Relaxed structures from a DFT study of an ordered monolayer of the aminosilane C10H17NSi (O-H* + R-SiMe2(NMe2) → O-SiMe2R* + HNMe2, R = phenyl) on β-Si3N4(0001) with 6.0 OH and 6.0 NH per nm²; 2 molecules per nm², 1 per cell

They can include metastable forms, forms that only their symmetry keeps from distorting, and reference structures, such as a clean host or a free molecule. Many lattices were held, and may come from another functional. Learned potentials proposed many of the starting structures, and made any amorphous part.

A slab (8 C, 22 H, 20 N, 3 O and 16 Si atoms), relaxed in rev-vdW-DF2 with the first 20 atoms held:
69
Lattice="6.5791 3.7984 0 -6.5791 3.7984 0 0 0 36" pbc="T T F"
H 1.971 1.461 1
H 4.328 4.775 1
H 0.28 5.159 1
H -0.657 2.727 1.36
H -3.89 3.005 1.359
H -2.033 5.664 1.36
Si 1.52 2.207 2.197
N -0.203 2.392 2.197
N -4.406 2.779 2.197
N 2.193 3.798 2.197
Si 3.908 4.011 2.197
Si 1.152 5.177 2.197
N -1.97 6.225 2.197
N 1.97 1.372 3.649
Si -1.152 2.42 3.649
Si -3.908 3.586 3.649
N -2.193 3.798 3.649
N 4.406 4.818 3.649
N 0.203 5.205 3.649
Si -1.52 5.389 3.649
Si 1.512 2.205 5.109
N -0.218 2.394 5.108
N -4.391 2.787 5.106
N 2.192 3.8 5.138
Si 3.915 4.004 5.118
Si 1.152 5.188 5.113
N -1.963 6.208 5.117
N 1.972 1.379 6.562
Si -1.147 2.404 6.587
Si -3.909 3.593 6.576
N 4.412 4.796 6.588
N 0.22 5.235 6.579
Si -1.505 5.39 6.596
N -2.189 3.795 6.688
Si 1.552 2.206 8.041
N -0.131 2.414 7.958
N -4.393 2.726 8.001
N -1.995 6.238 8.039
Si 3.917 4.032 8.072
Si 1.143 5.138 8.058
N 2.211 3.791 8.204
H -3.587 2.618 8.63
H -2.507 5.608 8.677
H -0.58 2.787 8.796
H -4.682 4.167 9.18
O 2.072 1.332 9.346
O 4.39 4.94 9.349
H -0.588 5.764 9.275
O 0.176 5.147 9.393
Si -2.173 1.303 11.018
H -0.62 3.265 11.044
H 0.284 1.729 11.051
H -3.694 3.276 11.143
H 1.948 5.55 11.109
C -0.612 2.237 11.446
C -3.722 2.234 11.505
H 2.256 3.234 11.928
C 4.418 3.436 11.876
H 0.003 7.093 12.008
C 3.213 2.808 12.243
C -0.953 6.637 12.283
H -0.509 2.314 12.541
H -3.808 2.275 12.604
C -3.365 5.44 13.008
C -0.947 5.467 13.044
H -4.312 4.969 13.285
H 0.002 5.018 13.346
C -2.155 4.874 13.416
H -2.153 3.963 14.021

A slab (8 C, 22 H, 20 N, 3 O and 16 Si atoms), relaxed in rev-vdW-DF2 with the first 20 atoms held:
69
Lattice="6.5791 3.7984 0 -6.5791 3.7984 0 0 0 36" pbc="T T F"
H 1.971 1.461 1
H 4.328 4.775 1
H 0.28 5.159 1
H -0.657 2.727 1.36
H -3.89 3.005 1.359
H -2.033 5.664 1.36
Si 1.52 2.207 2.197
N -0.203 2.392 2.197
N -4.406 2.779 2.197
N 2.193 3.798 2.197
Si 3.908 4.011 2.197
Si 1.152 5.177 2.197
N -1.97 6.225 2.197
N 1.97 1.372 3.649
Si -1.152 2.42 3.649
Si -3.908 3.586 3.649
N -2.193 3.798 3.649
N 4.406 4.818 3.649
N 0.203 5.205 3.649
Si -1.52 5.389 3.649
Si 1.512 2.204 5.11
N -0.219 2.392 5.11
N -4.391 2.788 5.108
N 2.189 3.8 5.136
Si 3.912 4.005 5.116
Si 1.152 5.189 5.114
N -1.965 6.21 5.114
N 1.973 1.378 6.563
Si -1.148 2.403 6.589
Si -3.911 3.591 6.582
N 4.404 4.8 6.583
N 0.218 5.236 6.578
Si -1.506 5.391 6.591
N -2.189 3.795 6.691
Si 1.548 2.203 8.041
N -0.138 2.389 7.966
N -4.399 2.729 8.008
N -2.003 6.242 8.032
Si 3.904 4.037 8.063
Si 1.137 5.142 8.062
N 2.2 3.79 8.195
H -3.606 2.628 8.656
H -2.532 5.609 8.652
H -0.588 2.766 8.802
H -4.667 4.189 9.249
H -0.628 5.747 9.191
O 2.096 1.358 9.355
O 4.359 4.945 9.353
O 0.143 5.15 9.374
Si 4.477 4.858 11.026
H 0.347 1.537 11.087
H 3.648 2.512 11.092
H -0.593 3.048 11.106
H -1.143 6.358 11.229
C -0.562 2.011 11.488
C 4.502 3.057 11.533
H -2.674 3.874 11.874
C 3.011 5.691 11.852
H 1.817 3.885 12.019
C -3.52 3.258 12.193
C 1.899 4.944 12.282
H -0.467 2.069 12.585
H 4.424 2.971 12.63
C -4.531 3.849 12.953
C 0.891 5.528 13.05
H -4.472 4.911 13.206
H 0.039 4.927 13.379
C 0.97 6.879 13.394
H 0.184 7.336 14.001

A slab (8 C, 22 H, 20 N, 3 O and 16 Si atoms), relaxed in rev-vdW-DF2 with the first 20 atoms held:
69
Lattice="6.5791 3.7984 0 -6.5791 3.7984 0 0 0 36" pbc="T T F"
H 1.971 1.461 1
H 4.328 4.775 1
H 0.28 5.159 1
H -0.657 2.727 1.36
H -3.89 3.005 1.359
H -2.033 5.664 1.36
Si 1.52 2.207 2.197
N -0.203 2.392 2.197
N -4.406 2.779 2.197
N 2.193 3.798 2.197
Si 3.908 4.011 2.197
Si 1.152 5.177 2.197
N -1.97 6.225 2.197
N 1.97 1.372 3.649
Si -1.152 2.42 3.649
Si -3.908 3.586 3.649
N -2.193 3.798 3.649
N 4.406 4.818 3.649
N 0.203 5.205 3.649
Si -1.52 5.389 3.649
Si 1.512 2.203 5.111
N -0.219 2.392 5.112
N -4.392 2.788 5.106
N 2.191 3.799 5.138
Si 3.914 4.004 5.118
Si 1.152 5.188 5.112
N -1.964 6.209 5.114
N 1.97 1.379 6.565
Si -1.149 2.401 6.591
Si -3.912 3.592 6.577
N 4.409 4.794 6.589
N 0.219 5.233 6.576
Si -1.507 5.384 6.588
N -2.192 3.792 6.682
Si 1.541 2.201 8.048
N -0.141 2.4 7.97
N -4.39 2.718 7.999
N -2.007 6.227 8.03
Si 3.911 4.026 8.068
Si 1.139 5.136 8.058
N 2.204 3.786 8.208
H -3.589 2.623 8.638
H -2.538 5.592 8.647
H -0.604 2.695 8.833
H -4.708 4.169 9.214
H -0.634 5.757 9.169
O 2.072 1.332 9.351
O 4.394 4.91 9.368
O 0.147 5.176 9.371
Si 4.258 4.794 11.044
H 3.351 2.468 11.095
H 1.807 5.287 11.13
H -3.807 2.989 11.21
H -1.439 6.268 11.202
C 4.222 2.987 11.526
C 2.722 5.736 11.546
C -0.847 1.815 11.864
H -1.719 3.806 11.884
H -6.252 3.794 12.039
C -0.881 3.18 12.206
C 0.258 1.057 12.296
H 4.164 2.894 12.624
H 2.633 5.752 12.645
C 0.132 3.759 12.971
C 1.272 1.631 13.063
H 0.08 4.821 13.229
C 1.204 2.981 13.412
H -4.461 4.82 13.391
H 1.991 3.43 14.023
